Relaxed surfaces of Sc2CuAl3 (R-3m)

Miller indices refer to the conventional cell with roughly a = 5.3 Å, c = 12.4 Å. A slab's termination, or an adsorbate's site, needn't be the most stable one. Unless it was free, the lattice is the bulk crystal's, which may come from another functional.

A (0001) slab (12 Al, 4 Cu and 8 Sc atoms), relaxed in r2SCAN with the first 8 atoms held:
24
Lattice="5.3292 0 0 -2.6646 4.6152 0 0 0 29.9736" pbc="T T F"
Cu 0 0 12.132
Sc 2.665 1.538 12.656
Al 0 1.538 14.21
Al -1.332 3.846 14.21
Al 1.332 3.846 14.21
Sc 2.665 1.538 15.764
Cu 0 3.077 16.288
Sc 0 0 16.813
Sc 0 0 7.532
Cu 2.665 1.538 8.002
Sc 0 3.077 8.508
Al 1.327 0.766 10.045
Al 4.003 0.766 10.045
Al 2.665 3.083 10.045
Sc 0 3.077 11.618
Al -1.328 2.31 18.376
Al 1.328 2.31 18.376
Al 0 4.611 18.376
Sc 0 0 19.918
Cu 2.665 1.538 20.412
Sc 0 3.077 21.11
Al 1.335 0.771 22.469
Al 3.994 0.771 22.469
Al 2.665 3.073 22.469
